Relaxed structures: Pnma MoO3(100) on C2/c MgGeO3(110)

5 cells of MoO3(100) on 2 of MgGeO3(110), with [01-1] along [001]; the film is strained by −3.3% and −4.4% in the plane and +5.8% along its normal. The learned potential PET-MAD placed the film on the substrate, for up to three pairs of terminations. DFT then relaxed up to 6 Å on each side of the interface, with the rest of the substrate held and the rest of the film rigid, and the same atoms of each slab alone.

The interface (24 Ge, 24 Mg, 30 Mo and 162 O atoms), relaxed in r2SCAN+rVV10:
240
Lattice="5.1453 0 0 -1.7338 12.9211 0 0 0 56" pbc="T T F"
O 3.57 6.324 7.124
O 2.703 12.784 7.124
Mg 3.734 1.532 7.783
O 2.981 3.426 7.755
Mg 2.868 7.993 7.783
O 2.114 9.886 7.755
Ge 3.656 4.982 8.147
Ge 2.789 11.442 8.147
O 2.014 1.024 8.484
O 1.147 7.484 8.484
O 0.236 4.701 8.733
O -0.631 11.161 8.733
Mg 1.354 2.863 8.912
Mg 0.487 9.323 8.912
O 4.753 1.97 9.418
O 3.886 8.431 9.418
Ge 1.077 6.108 9.509
Ge 0.21 12.569 9.509
O 2.767 5.46 9.709
O 1.901 11.921 9.709
O 2.296 2.823 10.725
O 1.429 9.283 10.725
Ge 3.988 2.24 10.921
Ge 3.121 8.701 10.921
O 0.363 6.398 11.043
O -0.504 12.858 11.043
O -0.29 3.661 11.6
O -1.157 10.121 11.6
Mg 3.811 5.563 11.667
Mg 2.944 12.023 11.667
O 3.887 0.991 12.119
O 3.02 7.452 12.119
Ge 1.397 3.405 12.171
Ge 0.531 9.865 12.171
O 2.15 4.865 12.582
O 1.283 11.326 12.582
Mg 2.125 0.201 12.878
Mg 1.258 6.662 12.878
O 1.306 2.096 13.305
O 0.439 8.557 13.305
O -0.495 5.879 13.631
O -1.362 12.339 13.631
Mg 4.698 1.313 14.058
Mg 3.831 7.774 14.058
O 3.806 3.11 14.354
O 2.939 9.57 14.354
O 2.944 0.516 14.795
Ge -0.589 4.582 14.79
O 2.077 6.976 14.795
Ge -1.456 11.042 14.79
Mg 2.125 2.398 15.208
Mg 1.258 8.858 15.208
O 1.113 4.308 15.346
O 0.246 10.769 15.346
O 0.444 1.504 15.868
O -0.422 7.965 15.868
Ge 1.983 5.743 16.022
Ge 1.116 12.204 16.022
O 3.685 5.173 16.262
O 2.818 11.633 16.262
O 3.138 2.424 17.123
O 2.271 8.884 17.123
Ge 4.84 1.853 17.363
Ge 3.973 8.314 17.363
O 1.233 6.092 17.517
O 0.366 12.553 17.517
O 0.565 3.288 18.04
O -0.302 9.749 18.04
Mg -0.448 5.199 18.178
Mg -1.314 11.659 18.178
O 4.746 0.62 18.59
Ge 2.267 3.015 18.595
O 3.879 7.081 18.59
Ge 1.4 9.475 18.595
O 3.017 4.487 19.031
O 2.15 10.947 19.031
Mg 2.125 6.283 19.328
Mg 1.258 12.743 19.328
O 2.173 1.718 19.754
O 1.306 8.178 19.754
O 0.371 5.5 20.081
O -0.495 11.961 20.081
Mg 0.419 0.935 20.507
Mg -0.448 7.395 20.507
O 4.645 2.72 20.767
O 3.789 9.179 20.765
Ge 0.248 4.183 21.204
Ge -0.597 10.638 21.199
O 3.799 0.135 21.28
O 2.928 6.596 21.265
Mg 2.996 2.023 21.704
Mg 2.134 8.484 21.701
O 1.93 3.925 21.805
O 1.083 10.391 21.809
O 1.301 1.186 22.339
O 0.439 7.635 22.338
Ge 2.801 5.354 22.469
Ge 1.968 11.811 22.485
O 4.493 4.759 22.657
O -1.487 11.211 22.653
O 4.027 2.106 23.646
O 3.176 8.543 23.641
Ge 0.573 1.467 23.867
Ge -0.273 7.923 23.871
O 2.022 5.654 23.965
O 1.246 12.085 24.015
Mg -0.509 11.204 24.445
Mg 0.289 4.749 24.476
O 0.589 9.345 24.608
O 1.41 2.871 24.661
O 0.535 0.102 24.904
O -0.384 6.582 24.945
Ge 3.147 2.603 25.195
Ge 2.309 9.072 25.18
O 3.787 4.178 25.527
O 3.062 10.583 25.549
Mg 3.001 6.059 25.646
Mg 2.268 12.482 25.717
O 3.33 1.313 26.285
O 2.366 7.794 26.298
O -0.318 8.783 27.484
O 1.837 5.504 27.568
O 1.25 0.593 27.801
O -0.454 3.405 27.825
O 2.041 11.573 27.767
Mo -0.431 8.671 29.133
Mo 1.995 5.977 29.188
O 3.367 7.082 29.171
Mo 1.599 0.881 29.402
O 2.836 2.132 29.364
Mo 2.257 11.248 29.417
Mo 4.434 3.478 29.462
O 0.727 7.26 29.715
O 3.145 9.602 29.697
O 0.649 9.965 29.668
O -1.545 12.269 29.848
O 0.475 4.723 29.875
O 2.959 4.584 30.011
O 0.197 1.943 30.131
O 0.948 12.443 30.135
O -0.682 8.421 31.843
O 4.063 3.226 31.911
O 1.929 6.059 31.908
O 2.156 11.047 31.85
O 1.611 0.855 31.985
O -0.729 5.752 32.236
O -0.496 11.014 32.24
O 4.094 0.568 32.288
O 1.426 3.418 32.26
O 1.819 8.507 32.259
Mo 0.099 1.865 32.543
Mo 2.801 4.486 32.535
Mo 0.44 7.037 32.537
Mo 3.168 9.606 32.538
Mo 0.778 12.205 32.533
O 0.169 1.941 34.203
O 2.909 4.525 34.203
O 0.504 7.109 34.203
O 3.245 9.694 34.203
O 0.84 12.278 34.203
O 2.743 1.946 34.92
O 0.338 4.53 34.92
O 3.079 7.115 34.92
O 0.674 9.699 34.92
O 3.414 12.283 34.92
Mo 2.678 1.858 36.588
Mo 0.273 4.442 36.588
Mo 3.013 7.026 36.588
Mo 0.609 9.61 36.588
Mo 3.349 12.195 36.588
O 1.446 0.633 36.872
O 4.187 3.217 36.872
O 1.782 5.802 36.872
O -0.623 8.386 36.872
O 2.117 10.97 36.872
O 4.077 0.729 37.217
O 1.672 3.314 37.217
O -0.733 5.898 37.217
O 2.008 8.482 37.217
O -0.397 11.066 37.217
O 2.838 1.996 39.105
O 0.434 4.58 39.105
O 3.174 7.164 39.105
O 0.769 9.749 39.105
O -1.636 12.333 39.105
O 0.331 2.086 39.454
O 3.072 4.67 39.454
O 0.667 7.254 39.454
O 3.407 9.838 39.454
O 1.002 12.423 39.454
Mo 4.233 0.873 39.735
Mo 1.828 3.457 39.735
Mo -0.577 6.041 39.735
Mo 2.163 8.625 39.735
Mo -0.241 11.21 39.735
O 4.162 0.792 41.405
O 1.757 3.376 41.405
O -0.648 5.96 41.405
O 2.092 8.544 41.405
O -0.312 11.129 41.405
O 1.59 0.796 42.122
O 4.331 3.38 42.122
O 1.926 5.964 42.122
O -0.479 8.548 42.122
O 2.261 11.133 42.122
Mo 1.659 0.86 43.788
Mo 4.399 3.444 43.788
Mo 1.994 6.028 43.788
Mo -0.41 8.612 43.788
Mo 2.33 11.197 43.788
O 2.922 2.046 44.09
O 0.517 4.631 44.09
O 3.257 7.215 44.09
O 0.853 9.799 44.09
O -1.552 12.383 44.09
O 0.275 1.981 44.425
O 3.016 4.566 44.425
O 0.611 7.15 44.425
O 3.351 9.734 44.425
O 0.946 12.318 44.425
O 1.529 0.738 46.419
O 4.269 3.323 46.419
O 1.864 5.907 46.419
O -0.541 8.491 46.419
O 2.2 11.075 46.419
O 4.029 0.667 46.759
O 1.624 3.251 46.759
O -0.781 5.835 46.759
O 1.96 8.42 46.759
O -0.445 11.004 46.759
Mo 0.146 1.865 47.057
Mo 2.886 4.449 47.057
Mo 0.481 7.033 47.057
Mo 3.222 9.617 47.057
Mo 0.817 12.202 47.057
O 0.21 1.926 48.72
O 2.951 4.511 48.72
O 0.546 7.095 48.72
O 3.286 9.679 48.72
O 0.881 12.263 48.72

The strained slab of Pnma MoO3(100) alone (30 Mo and 90 O atoms), relaxed in r2SCAN+rVV10:
120
Lattice="5.1453 0 0 -1.7338 12.9211 0 0 0 34.56" pbc="T T F"
O 1.47 0.744 6.802
O 4.358 3.468 6.846
O 1.768 5.88 6.825
O -0.468 8.62 6.818
O 2.189 11.133 6.853
Mo 1.59 0.865 8.46
Mo 4.355 3.467 8.513
Mo 1.93 6.022 8.478
Mo -0.462 8.639 8.484
Mo 2.276 11.198 8.516
O 3.245 7.185 8.647
O 2.833 2.095 8.67
O -1.551 12.333 8.812
O 0.45 4.656 8.906
O 0.733 9.882 8.852
O 0.176 1.948 9.115
O 2.941 4.566 9.135
O 0.589 7.193 9.122
O 3.224 9.67 9.118
O 0.933 12.381 9.128
O 4.132 3.27 11.028
O 1.893 5.996 11.049
O -0.66 8.449 11.036
O 2.152 11.098 11.028
O 1.525 0.796 11.052
O 4.008 0.634 11.382
O 1.484 3.332 11.371
O -0.774 5.771 11.365
O 1.838 8.475 11.387
O -0.504 11.007 11.358
Mo 0.083 1.862 11.668
Mo 2.809 4.458 11.666
Mo 0.423 7.026 11.667
Mo 3.144 9.618 11.668
Mo 0.751 12.207 11.666
O 0.151 1.934 13.333
O 2.891 4.518 13.333
O 0.486 7.102 13.333
O 3.227 9.687 13.333
O 0.822 12.271 13.333
O 2.725 1.939 14.05
O 0.32 4.523 14.05
O 3.061 7.108 14.05
O 0.656 9.692 14.05
O 3.396 12.276 14.05
Mo 2.66 1.851 15.718
Mo 0.255 4.435 15.718
Mo 2.996 7.019 15.718
Mo 0.591 9.603 15.718
Mo 3.331 12.188 15.718
O 1.428 0.626 16.002
O 4.169 3.21 16.002
O 1.764 5.795 16.002
O -0.641 8.379 16.002
O 2.099 10.963 16.002
O 4.059 0.722 16.348
O 1.655 3.307 16.348
O -0.75 5.891 16.348
O 1.99 8.475 16.348
O -0.415 11.059 16.348
O 2.821 1.989 18.235
O 0.416 4.573 18.235
O 3.156 7.157 18.235
O 0.751 9.742 18.235
O -1.654 12.326 18.235
O 0.313 2.079 18.584
O 3.054 4.663 18.584
O 0.649 7.247 18.584
O 3.389 9.831 18.584
O 0.985 12.415 18.584
Mo 4.215 0.866 18.866
Mo 1.81 3.45 18.866
Mo -0.595 6.034 18.866
Mo 2.145 8.618 18.866
Mo -0.259 11.203 18.866
O 4.144 0.785 20.535
O 1.739 3.369 20.535
O -0.666 5.953 20.535
O 2.074 8.537 20.535
O -0.33 11.122 20.535
O 1.572 0.788 21.252
O 4.313 3.373 21.252
O 1.908 5.957 21.252
O -0.497 8.541 21.252
O 2.243 11.125 21.252
Mo 1.641 0.853 22.919
Mo 4.381 3.437 22.919
Mo 1.977 6.021 22.919
Mo -0.428 8.605 22.919
Mo 2.312 11.19 22.919
O 2.904 2.039 23.22
O 0.499 4.624 23.22
O 3.24 7.208 23.22
O 0.835 9.792 23.22
O -1.57 12.376 23.22
O 0.258 1.974 23.555
O 2.998 4.558 23.555
O 0.593 7.143 23.555
O 3.333 9.727 23.555
O 0.928 12.311 23.555
O 1.511 0.731 25.55
O 4.251 3.316 25.55
O 1.846 5.9 25.55
O -0.558 8.484 25.55
O 2.182 11.068 25.55
O 4.011 0.66 25.89
O 1.606 3.244 25.89
O 4.347 5.828 25.89
O 1.942 8.413 25.89
O -0.463 10.997 25.89
Mo 0.128 1.858 26.188
Mo 2.868 4.442 26.188
Mo 0.463 7.026 26.188
Mo 3.204 9.61 26.188
Mo 0.799 12.195 26.188
O 0.192 1.919 27.85
O 2.933 4.503 27.85
O 0.528 7.088 27.85
O 3.268 9.672 27.85
O 0.863 12.256 27.85
